Relaxed structures: F-43m GaP(110) on Fd-3m Ca2Ta2O7(110)

4 cells of GaP(110) on 1 of Ca2Ta2O7(110), with [1-10] along [1-10]; the film is strained by −4.2% and −4.2% in the plane and +2.7% along its normal. The learned potential PET-MAD placed the film on the substrate, for up to three pairs of terminations. DFT then relaxed up to 6 Å on each side of the interface, with the rest of the substrate held and the rest of the film rigid, and the same atoms of each slab alone.

The interface (20 Ca, 40 Ga, 70 O, 40 P and 20 Ta atoms), relaxed in r2SCAN+rVV10:
190
Lattice="7.3624 0 0 0 10.412 0 0 0 53.76" pbc="T T F"
O 1.496 2.85 7.364
O 5.858 2.854 7.367
Ta 7.36 3.796 7.863
Ca 3.674 3.957 7.872
O 1.374 5.404 8.121
O 5.997 5.409 8.121
O 3.683 6.171 9.281
Ca 1.878 1.303 9.485
Ca 5.479 1.301 9.488
O 3.678 2.781 9.631
O 0.001 7.269 9.589
O 3.68 10.106 9.62
O 7.361 3.283 9.663
Ta 1.757 6.418 9.676
Ta 5.605 6.418 9.676
O 7.361 0.306 9.816
O 2.258 7.916 10.831
O 5.108 7.92 10.832
O 1.47 5.216 11.06
O 5.891 5.217 11.061
Ta 3.681 9.238 11.238
Ca 0 9.182 11.37
Ta 0 3.818 11.536
Ca 3.681 3.782 11.593
O 2.255 0.044 11.898
O 5.104 0.046 11.9
O 1.455 2.666 11.882
O 5.905 2.667 11.881
O 0 0.595 13.294
Ta 1.841 1.302 13.294
Ta 5.522 1.302 13.294
O 3.681 2.008 13.294
O 0 4.611 13.294
O 3.681 5.206 13.294
Ca 1.841 6.508 13.294
Ca 5.522 6.508 13.294
O 0 7.809 13.294
O 3.681 8.404 13.294
O 2.261 0 14.714
O 5.101 0 14.714
O 1.42 2.603 14.714
O 5.943 2.603 14.714
Ta 0 3.905 15.135
Ca 3.681 3.905 15.135
Ca 0 9.111 15.135
Ta 3.681 9.111 15.135
O 1.42 5.206 15.556
O 5.943 5.206 15.556
O 2.261 7.809 15.556
O 5.101 7.809 15.556
O 0 0 16.976
Ca 1.841 1.302 16.976
Ca 5.522 1.302 16.976
O 3.681 2.603 16.976
O 0 3.198 16.976
O 3.681 5.801 16.976
Ta 1.841 6.508 16.976
Ta 5.522 6.508 16.976
O 0 7.214 16.976
O 3.681 9.817 16.976
O 1.42 5.206 18.395
O 5.943 5.206 18.395
O 2.261 7.809 18.395
O 5.101 7.809 18.395
Ta 0 3.905 18.816
Ca 3.681 3.905 18.816
Ca 0 9.111 18.816
Ta 3.681 9.111 18.816
O 2.261 0 19.237
O 5.101 0 19.237
O 1.42 2.603 19.237
O 5.943 2.603 19.237
O 0.001 0.63 20.63
Ta 1.857 1.263 20.626
Ta 5.516 1.259 20.626
O 3.682 2.041 20.635
O 3.681 5.24 20.63
Ca 1.887 6.62 20.595
Ca 5.474 6.621 20.596
O 3.681 8.455 20.648
O 0.001 4.584 20.68
O 0 7.84 20.665
O 2.26 0.04 22.046
O 5.102 0.041 22.046
O 1.442 2.616 22.09
O 5.921 2.616 22.09
Ca 3.682 3.794 22.328
Ta 0 3.772 22.458
Ca 0.002 9.189 22.565
Ta 3.682 9.24 22.702
O 1.492 5.213 22.824
O 5.872 5.213 22.824
O 2.235 7.925 22.99
O 5.128 7.925 22.991
O 0 0.334 24.079
Ta 1.766 6.438 24.163
Ta 5.599 6.439 24.163
O 3.682 2.769 24.32
O 0.001 7.267 24.303
O 3.681 10.064 24.327
Ca 1.893 1.267 24.421
Ca 5.469 1.266 24.42
O 0.001 3.39 24.393
O 3.682 6.209 24.542
O 1.434 5.366 25.682
O 5.929 5.365 25.681
Ca 3.682 4.081 26.026
Ta 0.002 4.008 26.245
O 1.471 2.984 26.871
O 5.894 2.985 26.871
P 3.683 0.529 28.053
P 0.002 0.312 28.165
P 0.001 5.741 28.341
P 3.682 5.805 28.293
Ga 1.759 1.77 28.394
Ga 5.606 1.77 28.394
Ga 1.842 6.951 28.872
Ga 5.523 6.951 28.872
Ga 3.683 9.954 30.181
P 1.835 3.187 30.309
P 5.53 3.186 30.309
Ga 3.683 4.555 30.334
Ga 0.002 9.904 30.309
Ga 0.001 4.553 30.412
P 1.856 8.546 30.465
P 5.509 8.547 30.465
P 3.683 0.644 32.302
P 0.002 0.671 32.341
Ga 1.853 2.022 32.339
Ga 5.513 2.022 32.339
P 3.683 5.822 32.318
P 0.002 5.869 32.339
Ga 1.864 7.216 32.379
Ga 5.503 7.216 32.379
P 1.843 3.267 34.318
P 5.524 3.267 34.318
Ga 0.002 4.627 34.318
Ga 3.683 4.627 34.318
P 1.843 8.473 34.318
P 5.524 8.473 34.318
Ga 0.002 9.833 34.318
Ga 3.683 9.833 34.318
P 0.003 0.663 36.292
P 3.684 0.663 36.292
Ga 1.842 2.024 36.292
Ga 5.523 2.024 36.292
P 0.003 5.87 36.292
P 3.684 5.87 36.292
Ga 1.842 7.23 36.292
Ga 5.523 7.23 36.292
P 1.843 3.267 38.266
P 5.524 3.267 38.266
Ga 0.002 4.627 38.266
Ga 3.683 4.627 38.266
P 1.843 8.473 38.266
P 5.524 8.473 38.266
Ga 0.002 9.833 38.266
Ga 3.683 9.833 38.266
P 0.003 0.663 40.24
P 3.684 0.663 40.24
Ga 1.842 2.024 40.24
Ga 5.523 2.024 40.24
P 0.003 5.87 40.24
P 3.684 5.87 40.24
Ga 1.842 7.23 40.24
Ga 5.523 7.23 40.24
P 1.845 3.238 42.234
P 5.526 3.238 42.234
Ga 0.005 4.603 42.179
Ga 3.686 4.603 42.179
P 1.845 8.444 42.234
P 5.526 8.444 42.234
Ga 0.005 9.809 42.179
Ga 3.686 9.809 42.179
P 0.007 0.655 44.143
P 3.688 0.655 44.143
P 0.007 5.861 44.143
P 3.688 5.861 44.143
Ga 1.848 2.024 44.272
Ga 5.529 2.024 44.272
Ga 1.848 7.23 44.272
Ga 5.529 7.23 44.272
Ga 0.002 4.236 45.769
Ga 3.683 4.236 45.769
Ga 0.002 9.442 45.769
Ga 3.683 9.442 45.769
P 1.844 3.071 46.405
P 5.525 3.071 46.405
P 1.844 8.277 46.405
P 5.525 8.277 46.405

The strained slab of F-43m GaP(110) alone (40 Ga and 40 P atoms), relaxed in r2SCAN+rVV10:
80
Lattice="7.3624 0 0 0 10.412 0 0 0 32" pbc="T T F"
P 0.005 0.486 6.853
P 3.686 0.486 6.852
P 0.004 5.692 6.852
P 3.686 5.692 6.853
Ga 1.845 1.652 7.502
Ga 5.527 1.652 7.502
Ga 1.845 6.858 7.502
Ga 5.526 6.858 7.502
Ga 0.005 4.663 8.991
Ga 3.686 4.663 8.991
Ga 0.005 9.869 8.991
Ga 3.686 9.869 8.991
P 1.845 3.284 9.118
P 5.527 3.284 9.118
P 1.845 8.49 9.118
P 5.527 8.49 9.118
P 0.005 0.656 11.034
P 3.686 0.656 11.034
P 0.005 5.862 11.034
P 3.686 5.862 11.034
Ga 1.845 2.027 11.089
Ga 5.526 2.027 11.089
Ga 1.845 7.233 11.089
Ga 5.526 7.233 11.089
P 1.845 3.284 13.038
P 5.527 3.284 13.038
Ga 0.004 4.644 13.038
Ga 3.685 4.644 13.038
P 1.845 8.49 13.038
P 5.527 8.49 13.038
Ga 0.004 9.851 13.038
Ga 3.685 9.851 13.038
P 0.005 0.681 15.012
P 3.686 0.681 15.012
Ga 1.845 2.042 15.012
Ga 5.526 2.042 15.012
P 0.005 5.887 15.012
P 3.686 5.887 15.012
Ga 1.845 7.248 15.012
Ga 5.526 7.248 15.012
P 1.845 3.284 16.986
P 5.527 3.284 16.986
Ga 0.004 4.644 16.986
Ga 3.685 4.644 16.986
P 1.845 8.49 16.986
P 5.527 8.49 16.986
Ga 0.004 9.851 16.986
Ga 3.685 9.851 16.986
P 0.005 0.681 18.96
P 3.686 0.681 18.96
Ga 1.845 2.042 18.96
Ga 5.526 2.042 18.96
P 0.005 5.887 18.96
P 3.686 5.887 18.96
Ga 1.845 7.248 18.96
Ga 5.526 7.248 18.96
Ga 0.008 4.621 20.899
Ga 3.689 4.621 20.899
Ga 0.008 9.827 20.899
Ga 3.689 9.827 20.899
P 1.847 3.256 20.954
P 5.529 3.256 20.954
P 1.847 8.462 20.954
P 5.529 8.462 20.954
P 0.009 0.672 22.863
P 3.691 0.672 22.863
P 0.009 5.878 22.863
P 3.691 5.878 22.863
Ga 1.851 2.041 22.992
Ga 5.532 2.041 22.992
Ga 1.851 7.247 22.992
Ga 5.532 7.247 22.992
Ga 0.005 4.254 24.489
Ga 3.686 4.254 24.489
Ga 0.005 9.46 24.489
Ga 3.686 9.46 24.489
P 1.846 3.089 25.125
P 5.527 3.089 25.125
P 1.846 8.295 25.125
P 5.527 8.295 25.125
